Relaxed surfaces of GeLa2Se2Ba (P-3m1)

Miller indices refer to the conventional cell with roughly a = 4.5 Å, c = 11.1 Å. A slab's termination, or an adsorbate's site, needn't be the most stable one. Unless it was free, the lattice is the bulk crystal's, which may come from another functional.

A (01-12) slab (5 Ba, 5 Ge, 10 La and 10 Se atoms), relaxed in r2SCAN:
30
Lattice="4.4782 0 0 0 13.5556 0 0 0 28.7088" pbc="T T F"
Ba 0 4.506 7.93
Se 2.239 6.943 7.897
Se 2.239 2.125 8.073
La 0 9.244 8.089
Ge 2.239 11.281 8.122
La 0 13.444 8.211
Ba 2.239 6.751 11.138
Se 0 9.145 11.113
La 2.239 11.436 11.139
Ge 0 0.004 11.216
Se 0 4.38 11.179
La 2.239 2.124 11.251
La 0 0.103 14.287
Se 2.239 11.383 14.301
Ge 2.239 2.219 14.354
La 0 4.336 14.422
Se 2.239 6.611 14.408
Ba 0 8.997 14.354
Se 0 0.058 17.529
La 2.239 2.314 17.457
Ge 0 4.435 17.492
La 2.239 6.558 17.57
Se 0 8.849 17.596
Ba 2.239 11.243 17.571
La 0 4.55 20.498
Se 2.239 2.313 20.636
Ge 2.239 6.713 20.587
La 0 8.75 20.62
Se 2.239 11.051 20.812
Ba 0 13.488 20.779

A (01-13) slab (10 Ba, 10 Ge, 20 La and 20 Se atoms), relaxed in r2SCAN:
60
Lattice="8.9565 0 0 -2.2391 16.0923 0 0 0 29.1963" pbc="T T F"
Ba 0.001 3.232 7.906
Se 2.181 1.278 8.521
Se 6.775 1.28 8.521
La 2.24 15.376 9.049
La 6.716 15.288 9.096
Ge 0.017 13.199 9.434
Ge 4.461 13.198 9.431
La 2.237 11.237 9.784
La 6.718 11.238 9.781
Se -0.002 8.94 9.988
Se 4.481 8.976 10.007
Ba 2.28 6.656 10.562
Ba 6.677 6.654 10.563
Se 0.001 4.32 10.863
Se 4.478 4.351 11.121
La 2.273 2.105 11.555
La 6.683 2.105 11.555
Ge 0 0.006 12.003
Ge 4.478 0.008 11.985
La -0.003 14.005 12.337
La 4.481 14.004 12.337
Se 2.241 11.759 12.766
Se 6.715 11.759 12.758
Ba 0.001 9.433 13.222
Ba 4.477 9.433 13.24
Se 2.223 7.103 13.717
Se 6.733 7.103 13.718
La 0 4.882 14.245
La 4.479 4.877 14.222
Ge 2.239 2.804 14.598
Ge 6.717 2.804 14.598
La 0 0.731 14.974
La 4.478 0.726 14.951
Se 0.016 14.597 15.479
Se 4.463 14.597 15.478
Ba 2.238 12.267 15.974
Ba 6.719 12.267 15.956
Se -0.002 9.941 16.43
Se 4.48 9.941 16.438
La 2.242 7.696 16.859
La 6.715 7.696 16.86
Ge 0 5.6 17.211
Ge 4.478 5.602 17.193
La 2.205 3.503 17.642
La 6.752 3.503 17.642
Se 0 1.257 18.075
Se 4.477 1.288 18.333
Ba -0.041 15.045 18.635
Ba 4.519 15.046 18.633
Se 6.714 12.725 19.19
Se 2.241 12.76 19.208
La 0.002 10.463 19.412
La 4.477 10.462 19.416
Ge 2.222 8.501 19.763
Ge 6.735 8.502 19.765
La -0.001 6.324 20.147
La 4.479 6.413 20.101
Se 2.297 4.33 20.675
Se 6.66 4.328 20.675
Ba 4.478 2.376 21.291

A (01-11) slab (8 Ba, 8 Ge, 16 La and 16 Se atoms), relaxed in r2SCAN:
48
Lattice="8.9565 0 0 -2.2391 11.7742 0 0 0 30.4474" pbc="T T F"
Ba 0.002 5.747 7.784
Se 2.144 7.793 8.466
Se 6.814 7.795 8.456
La 4.476 9.758 9.235
La -0.001 9.825 9.292
Ge 2.269 11.749 9.864
Ge 6.689 11.773 9.872
La 2.267 1.971 10.517
La 6.691 1.971 10.521
Se 0.002 4.237 10.624
Se 4.477 4.105 11.023
Ba 2.286 6.472 11.424
Ba 6.669 6.473 11.419
Se 4.477 8.819 12.114
Se 0 8.803 12.155
La 2.236 11.007 12.791
La 6.719 11.014 12.786
Ge 2.231 1.278 13.421
Ge 6.724 1.274 13.454
La 4.476 3.312 14.037
La 0.001 3.304 14.061
Se 2.224 5.495 14.605
Se 6.732 5.497 14.594
Ba -0.004 7.804 15.226
Ba 4.482 7.802 15.221
Se 2.254 10.112 15.842
Se 6.702 10.11 15.854
La 2.242 0.52 16.411
La 6.717 0.529 16.386
Ge -0.006 2.559 16.993
Ge 4.486 2.554 17.026
La 2.242 4.6 17.657
La 6.716 4.593 17.662
Se 0.001 6.788 18.333
Se 4.478 6.803 18.293
Ba 2.192 9.134 19.024
Ba 6.766 9.134 19.028
Se 0.001 11.502 19.425
Se 4.476 11.37 19.824
La 0.026 1.861 19.926
La 4.451 1.861 19.93
Ge 6.746 3.834 20.575
Ge 2.21 3.857 20.584
La 0.002 5.849 21.213
La 4.479 5.782 21.155
Se 2.334 7.814 21.981
Se 6.62 7.812 21.991
Ba 4.476 9.859 22.664
